Relaxed crystal structures

Li2In2SiS6 (Cc), relaxed in r2SCANh:
{"group": "Cc", "cell": {"a": 12.151, "b": 7.07, "c": 12.13, "beta": 110.04}, "sites": [["Li", "4a", 0, 0.1006, 0], ["Li", "4a", 0.2082, 0.2934, 0.6599], ["In", "4a", 0.0217, 0.4025, 0.3091], ["In", "4a", 0.3442, 0.0692, 0.0043], ["Si", "4a", 0.2741, 0.232, 0.2482], ["S", "4a", 0.0157, 0.2551, 0.4912], ["S", "4a", 0.201, 0.2556, 0.0637], ["S", "4a", 0.2067, 0.0141, 0.7998], ["S", "4a", 0.2255, 0.4763, 0.3221], ["S", "4a", 0.3955, 0.2285, 0.6188], ["S", "4a", 0.4585, 0.2424, 0.3047]]}

Cd4SiS6 (Cc), relaxed in r2SCANh:
{"group": "Cc", "cell": {"a": 12.415, "b": 7.095, "c": 12.444, "beta": 110.51}, "sites": [["Cd", "4a", 0, 0.1055, 0], ["Cd", "4a", 0.2123, 0.3015, 0.6596], ["Cd", "4a", 0.0273, 0.3878, 0.3116], ["Cd", "4a", 0.3445, 0.0771, 0.0042], ["Si", "4a", 0.2766, 0.2298, 0.2491], ["S", "4a", 0.022, 0.2483, 0.4971], ["S", "4a", 0.2039, 0.269, 0.0688], ["S", "4a", 0.207, 0.0129, 0.7975], ["S", "4a", 0.2321, 0.4716, 0.3265], ["S", "4a", 0.3958, 0.229, 0.6181], ["S", "4a", 0.4576, 0.2377, 0.3015]]}

Cd4SiSe6 (Cc), relaxed in r2SCANh:
{"group": "Cc", "cell": {"a": 12.95, "b": 7.426, "c": 12.946, "beta": 110.19}, "sites": [["Cd", "4a", 0, 0.105, 0], ["Cd", "4a", 0.2098, 0.2988, 0.663], ["Cd", "4a", 0.0245, 0.3918, 0.3126], ["Cd", "4a", 0.343, 0.0719, 0.007], ["Si", "4a", 0.2744, 0.231, 0.2503], ["Se", "4a", 0.0199, 0.2496, 0.4992], ["Se", "4a", 0.2007, 0.2723, 0.066], ["Se", "4a", 0.2024, 0.0147, 0.801], ["Se", "4a", 0.2304, 0.4772, 0.3314], ["Se", "4a", 0.3944, 0.2328, 0.6203], ["Se", "4a", 0.4593, 0.2426, 0.3007]]}

Hg4SiS6 (Cc), relaxed in r2SCANh:
{"group": "Cc", "cell": {"a": 12.438, "b": 7.179, "c": 12.44, "beta": 109.86}, "sites": [["Hg", "4a", 0, 0.0958, 0], ["Hg", "4a", 0.2038, 0.3049, 0.6604], ["Hg", "4a", 0.0202, 0.3791, 0.3133], ["Hg", "4a", 0.3337, 0.0576, 0.0071], ["Si", "4a", 0.2719, 0.2324, 0.2521], ["S", "4a", 0.0146, 0.2541, 0.5018], ["S", "4a", 0.2014, 0.2681, 0.0719], ["S", "4a", 0.2017, 0.0072, 0.8004], ["S", "4a", 0.2241, 0.4726, 0.3276], ["S", "4a", 0.392, 0.2384, 0.6221], ["S", "4a", 0.4519, 0.2409, 0.3037]]}

Cu2In2SiS6 (Cc), relaxed in r2SCANh:
{"group": "Cc", "cell": {"a": 11.932, "b": 6.816, "c": 11.987, "beta": 110.31}, "sites": [["Cu", "4a", 0, 0.1134, 0], ["Cu", "4a", 0.2013, 0.2743, 0.6548], ["In", "4a", 0.0164, 0.3856, 0.3057], ["In", "4a", 0.3418, 0.071, 0], ["Si", "4a", 0.2675, 0.2402, 0.2411], ["S", "4a", 0.0186, 0.232, 0.4959], ["S", "4a", 0.1911, 0.2592, 0.0546], ["S", "4a", 0.1976, 0.0129, 0.7931], ["S", "4a", 0.2145, 0.4975, 0.3067], ["S", "4a", 0.3839, 0.2478, 0.6101], ["S", "4a", 0.4547, 0.2445, 0.3051]]}

Li2In2SiTe6 (Cc), relaxed in r2SCANh:
{"group": "Cc", "cell": {"a": 13.824, "b": 8.103, "c": 13.701, "beta": 109.37}, "sites": [["Li", "4a", 0, 0.1035, 0], ["Li", "4a", 0.2049, 0.2942, 0.6633], ["In", "4a", 0.0149, 0.4123, 0.3079], ["In", "4a", 0.3408, 0.0656, 0.0051], ["Si", "4a", 0.2701, 0.2325, 0.2493], ["Te", "4a", 0.0112, 0.2574, 0.4909], ["Te", "4a", 0.1969, 0.2602, 0.0583], ["Te", "4a", 0.1999, 0.0195, 0.8031], ["Te", "4a", 0.2216, 0.4811, 0.3304], ["Te", "4a", 0.392, 0.2295, 0.6198], ["Te", "4a", 0.46, 0.2507, 0.3022]]}

Li2Al2SiTe6 (Cc), relaxed in r2SCANh:
{"group": "Cc", "cell": {"a": 13.372, "b": 8.158, "c": 13.289, "beta": 107.99}, "sites": [["Li", "4a", 0, 0.0937, 0], ["Li", "4a", 0.2034, 0.2757, 0.6647], ["Al", "4a", 0.0159, 0.4276, 0.3068], ["Al", "4a", 0.3453, 0.0615, 0.0059], ["Si", "4a", 0.2728, 0.233, 0.2514], ["Te", "4a", 0.0059, 0.2741, 0.4796], ["Te", "4a", 0.2042, 0.243, 0.0564], ["Te", "4a", 0.2036, 0.0089, 0.8193], ["Te", "4a", 0.2168, 0.4849, 0.3261], ["Te", "4a", 0.3998, 0.2044, 0.6253], ["Te", "4a", 0.4674, 0.2435, 0.3027]]}

Mg4SiTe6 (Cc), relaxed in r2SCANh:
{"group": "Cc", "cell": {"a": 13.803, "b": 7.939, "c": 13.807, "beta": 110.1}, "sites": [["Mg", "4a", 0, 0.1082, 0], ["Mg", "4a", 0.2122, 0.2945, 0.6633], ["Mg", "4a", 0.0258, 0.393, 0.3135], ["Mg", "4a", 0.3476, 0.0753, 0.0066], ["Si", "4a", 0.2751, 0.2274, 0.2498], ["Te", "4a", 0.0227, 0.2454, 0.4989], ["Te", "4a", 0.2003, 0.2673, 0.0603], ["Te", "4a", 0.2025, 0.0261, 0.8041], ["Te", "4a", 0.2294, 0.4829, 0.3304], ["Te", "4a", 0.3963, 0.2285, 0.6204], ["Te", "4a", 0.4661, 0.2378, 0.3052]]}
